Relaxed structures: P6222 NbGe2(10-10) on Pm-3m PbTiO3(110)

2 cells of NbGe2(10-10) on 3 of PbTiO3(110), with [0001] along [1-11]; the film is strained by +0.6% and −2.9% in the plane and +0.6% along its normal. The learned potential PET-MAD placed the film on the substrate, for up to three pairs of terminations. DFT then relaxed up to 6 Å on each side of the interface, with the rest of the substrate held and the rest of the film rigid, and the same atoms of each slab alone.

The interface (36 Ge, 18 Nb, 63 O, 21 Pb and 21 Ti atoms), relaxed in r2SCAN+rVV10:
159
Lattice="3.9296 5.5573 0 -7.8592 5.5573 0 0 0 46.08" pbc="T T F"
O -1.952 3.833 6.531
O 1.977 3.833 6.531
O -1.952 9.391 6.531
Pb -3.912 4.952 6.989
Pb 0.018 4.952 6.989
Pb -3.912 10.509 6.989
O -3.921 2.857 7.986
O 0.009 2.857 7.986
O -3.921 8.415 7.986
Ti -1.95 2.837 8.165
Ti 1.98 2.837 8.165
Ti -1.95 8.394 8.165
O -5.886 6.783 9.141
O -1.956 6.783 9.141
O 1.974 6.783 9.141
O -1.967 4.083 9.437
O 1.962 4.083 9.437
O -1.967 9.64 9.437
Ti -5.807 5.706 10.641
Ti -1.877 5.706 10.641
Ti 2.053 5.706 10.641
O -3.938 5.512 10.78
O -0.008 5.512 10.78
O -3.938 11.069 10.78
Pb -3.885 3.034 10.857
Pb 0.045 3.034 10.857
Pb -3.885 8.591 10.857
O -1.965 1.389 12.1
O -5.894 4.168 12.1
O -1.965 4.168 12.1
O 1.965 4.168 12.1
O -5.894 6.947 12.1
O -1.965 6.947 12.1
Pb 0 0 13.489
O -3.93 2.779 13.489
Ti -1.965 2.779 13.489
O 0 2.779 13.489
Ti 1.965 2.779 13.489
Pb -3.93 5.557 13.489
Pb 0 5.557 13.489
O -3.93 8.336 13.489
Ti -1.965 8.336 13.489
O -1.965 1.389 14.878
O -5.894 4.168 14.878
O -1.965 4.168 14.878
O 1.965 4.168 14.878
O -5.894 6.947 14.878
O -1.965 6.947 14.878
O 0 0 16.267
Pb -3.93 2.779 16.267
Pb 0 2.779 16.267
Ti -5.894 5.557 16.267
O -3.93 5.557 16.267
Ti -1.965 5.557 16.267
O 0 5.557 16.267
Ti 1.965 5.557 16.267
Pb -3.93 8.336 16.267
O -1.965 1.389 17.657
O -5.894 4.168 17.657
O -1.965 4.168 17.657
O 1.965 4.168 17.657
O -5.894 6.947 17.657
O -1.965 6.947 17.657
Pb 0 0 19.046
O -3.93 2.779 19.046
Ti -1.965 2.779 19.046
O 0 2.779 19.046
Ti 1.965 2.779 19.046
Pb -3.93 5.557 19.046
Pb 0 5.557 19.046
O -3.93 8.336 19.046
Ti -1.965 8.336 19.046
O 1.98 6.87 20.394
O -1.946 4.077 20.535
O 1.954 4.108 20.455
O -5.912 6.912 20.47
O -1.944 6.884 20.458
O -1.929 9.641 20.495
Pb 0.019 2.921 21.634
Pb -3.902 8.499 21.716
Pb -4.074 2.959 21.784
O 0.031 5.413 21.826
O -3.92 5.543 21.838
Ti 1.942 5.61 21.758
O -3.937 10.989 21.791
Ti -2.019 5.639 21.899
Ti -5.881 5.654 21.939
O -1.958 1.394 23.193
O 2.004 4.126 23.19
O -1.682 6.943 23.223
O -6.072 6.874 23.302
O -1.946 9.626 23.271
O -2.067 4.217 23.488
O -4.016 7.898 24.417
Ti -1.753 2.71 24.451
Ti 1.989 2.949 24.524
Pb 0.066 0.124 24.617
Ti -2.303 8.289 24.613
Pb -0.102 5.622 24.651
O 0.056 2.788 24.808
O -2.816 2.053 25.766
O 2.477 4.031 25.923
Pb -4.38 5.503 25.91
O -1.503 7.187 25.914
O -2.591 9.667 25.952
Nb -0.155 7.209 27.408
Nb -4.021 9.776 27.457
Ge 0.427 1.218 27.867
Ge -0.541 4.649 27.898
Ge -3.458 4.052 28.12
Ge -4.575 7.331 28.058
Ge 1.872 5.728 28.616
Ge -2.059 8.461 28.782
Nb -1.638 2.707 29.549
Nb 1.486 3.146 29.544
Nb -5.634 5.426 29.576
Nb -2.383 5.946 29.598
Ge -0.042 7.093 30.269
Ge -4.052 9.865 30.277
Ge 0.267 1.246 30.929
Ge -0.42 4.597 30.94
Ge -3.649 4.032 30.983
Ge -4.367 7.353 30.962
Nb 1.888 5.7 31.693
Nb -2.047 8.476 31.689
Ge -1.709 2.709 32.377
Ge 1.56 3.126 32.374
Ge -5.661 5.484 32.389
Ge -2.357 5.911 32.39
Ge -0.078 7.086 33.093
Ge -4.007 9.864 33.093
Nb 0.258 1.309 33.85
Nb -3.671 4.087 33.85
Nb -0.415 4.527 33.848
Nb -4.344 7.305 33.848
Ge 1.886 5.695 34.638
Ge -2.044 8.473 34.638
Ge -1.691 2.67 35.317
Ge 1.541 3.16 35.311
Ge -5.621 5.448 35.317
Ge -2.389 5.939 35.311
Nb -0.079 7.087 35.956
Nb -4.009 9.866 35.956
Ge 0.217 1.297 36.743
Ge -3.712 4.076 36.743
Ge -0.365 4.535 36.744
Ge -4.294 7.314 36.744
Ge 1.892 5.694 37.589
Ge -2.038 8.472 37.589
Nb -1.751 2.712 38.12
Nb 1.6 3.12 38.118
Nb -5.68 5.49 38.12
Nb -2.33 5.899 38.118
Ge -0.074 7.081 38.885
Ge -4.004 9.86 38.885
Ge 0.027 1.32 39.549
Ge -3.903 4.098 39.549
Ge -0.17 4.514 39.558
Ge -4.099 7.293 39.558

The strained slab of P6222 NbGe2(10-10) alone (36 Ge and 18 Nb atoms), relaxed in r2SCAN+rVV10:
54
Lattice="3.9296 5.5573 0 -7.8592 5.5573 0 0 0 25.6" pbc="T T F"
Nb -0.072 7.098 6.872
Nb -4.003 9.876 6.872
Ge 0.491 1.276 7.098
Ge -3.438 4.055 7.098
Ge -0.628 4.582 7.1
Ge -4.559 7.36 7.1
Ge 1.894 5.71 7.922
Ge -2.036 8.488 7.921
Nb -1.688 2.68 8.717
Nb 1.546 3.18 8.714
Nb -5.617 5.459 8.717
Nb -2.383 5.959 8.714
Ge -0.071 7.098 9.521
Ge -4.001 9.876 9.521
Ge 0.279 1.275 10.092
Ge -3.65 4.053 10.092
Ge -0.42 4.587 10.093
Ge -4.35 7.365 10.092
Nb 1.894 5.709 10.88
Nb -2.035 8.488 10.88
Ge 1.566 3.136 11.549
Ge -2.363 5.915 11.549
Ge -1.707 2.725 11.55
Ge -5.637 5.503 11.55
Ge -0.07 7.099 12.268
Ge -3.999 9.877 12.268
Nb 0.266 1.322 13.025
Nb -3.664 4.1 13.025
Nb -0.407 4.54 13.023
Nb -4.337 7.318 13.023
Ge 1.894 5.708 13.813
Ge -2.036 8.487 13.813
Ge -1.683 2.683 14.492
Ge 1.548 3.173 14.486
Ge -5.613 5.462 14.492
Ge -2.381 5.952 14.486
Nb -0.072 7.1 15.131
Nb -4.001 9.879 15.131
Ge 0.225 1.31 15.918
Ge -3.705 4.089 15.918
Ge -0.357 4.549 15.919
Ge -4.287 7.327 15.919
Ge 1.9 5.707 16.764
Ge -2.03 8.485 16.764
Nb -1.743 2.725 17.295
Nb 1.608 3.134 17.293
Nb -5.673 5.503 17.295
Nb -2.322 5.912 17.293
Ge -0.067 7.094 18.06
Ge -3.996 9.873 18.06
Ge 0.034 1.333 18.724
Ge -3.895 4.111 18.724
Ge -0.162 4.527 18.733
Ge -4.092 7.306 18.733

The interface (36 Ge, 18 Nb, 63 O, 21 Pb and 21 Ti atoms), relaxed in r2SCAN+rVV10:
159
Lattice="3.9296 5.5573 0 -7.8592 5.5573 0 0 0 46.08" pbc="T T F"
O -1.952 3.833 6.6
O 1.977 3.833 6.6
O -1.952 9.391 6.6
Pb -3.912 4.952 7.059
Pb 0.018 4.952 7.059
Pb -3.912 10.509 7.059
O -3.921 2.857 8.055
O 0.009 2.857 8.055
O -3.921 8.415 8.055
Ti -1.95 2.837 8.234
Ti 1.98 2.837 8.234
Ti -1.95 8.394 8.234
O -5.886 6.783 9.211
O -1.956 6.783 9.211
O 1.974 6.783 9.211
O -1.967 4.083 9.507
O 1.962 4.083 9.507
O -1.967 9.64 9.507
Ti -5.807 5.706 10.71
Ti -1.877 5.706 10.71
Ti 2.053 5.706 10.71
O -3.938 5.512 10.849
O -0.008 5.512 10.849
O -3.938 11.069 10.849
Pb -3.885 3.034 10.927
Pb 0.045 3.034 10.927
Pb -3.885 8.591 10.927
O -1.965 1.389 12.169
O -5.894 4.168 12.169
O -1.965 4.168 12.169
O 1.965 4.168 12.169
O -5.894 6.947 12.169
O -1.965 6.947 12.169
Pb 0 0 13.558
O -3.93 2.779 13.558
Ti -1.965 2.779 13.558
O 0 2.779 13.558
Ti 1.965 2.779 13.558
Pb -3.93 5.557 13.558
Pb 0 5.557 13.558
O -3.93 8.336 13.558
Ti -1.965 8.336 13.558
O -1.965 1.389 14.948
O -5.894 4.168 14.948
O -1.965 4.168 14.948
O 1.965 4.168 14.948
O -5.894 6.947 14.948
O -1.965 6.947 14.948
O 0 0 16.337
Pb -3.93 2.779 16.337
Pb 0 2.779 16.337
Ti -5.894 5.557 16.337
O -3.93 5.557 16.337
Ti -1.965 5.557 16.337
O 0 5.557 16.337
Ti 1.965 5.557 16.337
Pb -3.93 8.336 16.337
O -1.965 1.389 17.726
O -5.894 4.168 17.726
O -1.965 4.168 17.726
O 1.965 4.168 17.726
O -5.894 6.947 17.726
O -1.965 6.947 17.726
Pb 0 0 19.116
O -3.93 2.779 19.116
Ti -1.965 2.779 19.116
O 0 2.779 19.116
Ti 1.965 2.779 19.116
Pb -3.93 5.557 19.116
Pb 0 5.557 19.116
O -3.93 8.336 19.116
Ti -1.965 8.336 19.116
O 1.942 4.139 20.489
O -2 4.163 20.469
O -5.892 6.937 20.545
O -1.98 9.707 20.458
O -1.982 6.933 20.568
O 1.936 6.941 20.566
Pb -3.864 2.932 21.789
Pb -3.921 8.512 21.772
O -3.949 11.02 21.825
Pb 0.081 2.947 21.853
O -0.022 5.448 21.905
O -3.962 5.457 21.929
Ti -5.87 5.649 21.932
Ti -1.904 5.619 21.925
Ti 2.034 5.644 21.957
O -2.005 3.949 23.111
O -1.986 9.529 23.117
O 1.973 3.989 23.17
O -5.938 6.732 23.441
O -2.005 6.636 23.522
O 1.931 6.712 23.485
Ti -1.874 2.879 24.545
Ti -1.922 8.377 24.46
O -0.028 2.689 24.64
O -0.036 8.117 24.619
Ti -5.799 8.416 24.586
O -3.926 8.09 24.681
Pb -3.966 5.653 24.772
Pb 0.208 5.758 25.008
Pb 0.067 0.234 25.36
O -2.094 4.277 25.805
O -1.941 9.581 25.871
O 1.991 4.073 25.963
Ge 2.01 6.858 27.437
Ge -6.038 6.954 27.454
Ge -2.103 4.271 27.634
Ge -1.929 9.501 27.682
Ge 1.897 4.126 27.867
Ge -2.002 6.881 28.185
Nb -0.326 2.902 29.031
Nb -3.721 10.9 29.033
Nb -4.251 5.666 29.064
Nb 0.211 8.125 29.074
Ge -0.013 5.481 29.648
Ge -4.041 8.314 29.566
Ge 2.18 6.652 30.395
Ge -6.219 7.148 30.391
Ge -2.272 4.319 30.481
Ge -1.775 9.478 30.495
Nb -2.016 6.897 31.127
Nb 1.909 4.12 31.237
Ge -0.403 2.95 31.841
Ge -4.324 5.756 31.846
Ge -3.641 10.848 31.845
Ge 0.284 8.047 31.851
Ge -0.058 5.513 32.535
Ge -3.981 8.286 32.533
Nb -2.356 4.34 33.319
Nb 2.245 6.681 33.321
Nb -6.285 7.119 33.319
Nb -1.684 9.459 33.321
Ge 1.91 4.121 34.075
Ge -2.02 6.9 34.075
Ge -0.373 2.936 34.784
Ge -4.302 5.715 34.784
Ge 0.258 8.086 34.79
Ge -3.671 10.865 34.79
Nb -0.053 5.51 35.452
Nb -3.983 8.289 35.452
Ge -2.342 4.373 36.24
Ge 2.226 6.651 36.246
Ge -6.271 7.152 36.24
Ge -1.703 9.43 36.246
Ge 1.91 4.122 36.812
Ge -2.02 6.9 36.812
Nb -0.384 2.964 37.596
Nb -4.314 5.743 37.596
Nb 0.275 8.063 37.602
Nb -3.655 10.842 37.602
Ge -0.06 5.511 38.493
Ge -3.99 8.29 38.493
Ge -1.485 1.111 39.228
Ge -5.414 3.89 39.228
Ge -2.564 4.366 39.233
Ge -6.494 7.144 39.233
Nb 1.909 4.124 39.477
Nb -2.021 6.903 39.477

The strained slab of P6222 NbGe2(10-10) alone (36 Ge and 18 Nb atoms), relaxed in r2SCAN+rVV10:
54
Lattice="3.9296 5.5573 0 -7.8592 5.5573 0 0 0 25.6" pbc="T T F"
Ge -2.16 4.363 6.864
Ge 2.042 6.684 6.867
Ge -6.089 7.141 6.864
Ge -1.887 9.462 6.867
Ge 1.906 4.133 7.506
Ge -2.024 6.912 7.506
Nb -0.341 2.94 8.266
Nb -4.271 5.719 8.266
Nb 0.223 8.106 8.265
Nb -3.707 10.885 8.265
Ge -0.059 5.523 8.942
Ge -3.989 8.302 8.942
Ge -2.313 4.365 9.649
Ge -6.242 7.143 9.649
Ge 2.195 6.683 9.651
Ge -1.735 9.461 9.651
Nb 1.906 4.135 10.472
Nb -2.024 6.913 10.472
Ge -0.408 2.983 11.091
Ge -4.338 5.762 11.091
Ge 0.289 8.065 11.092
Ge -3.641 10.844 11.092
Ge -0.06 5.524 11.813
Ge -3.989 8.303 11.813
Nb -2.361 4.354 12.57
Nb 2.24 6.695 12.572
Nb -6.29 7.133 12.57
Nb -1.689 9.473 12.572
Ge 1.905 4.135 13.326
Ge -2.025 6.914 13.326
Ge -0.377 2.95 14.035
Ge -4.307 5.729 14.035
Ge 0.253 8.1 14.041
Ge -3.677 10.879 14.041
Nb -0.058 5.524 14.703
Nb -3.988 8.303 14.703
Ge -2.347 4.387 15.491
Ge 2.221 6.665 15.497
Ge -6.276 7.165 15.491
Ge -1.708 9.444 15.497
Ge 1.905 4.135 16.064
Ge -2.025 6.914 16.064
Nb -0.389 2.978 16.847
Nb -4.319 5.757 16.847
Nb 0.27 8.077 16.853
Nb -3.66 10.855 16.853
Ge -0.065 5.525 17.745
Ge -3.995 8.303 17.745
Ge -1.49 1.125 18.48
Ge -5.419 3.903 18.48
Ge -2.569 4.379 18.484
Ge -6.499 7.158 18.484
Nb 1.904 4.138 18.729
Nb -2.026 6.917 18.729
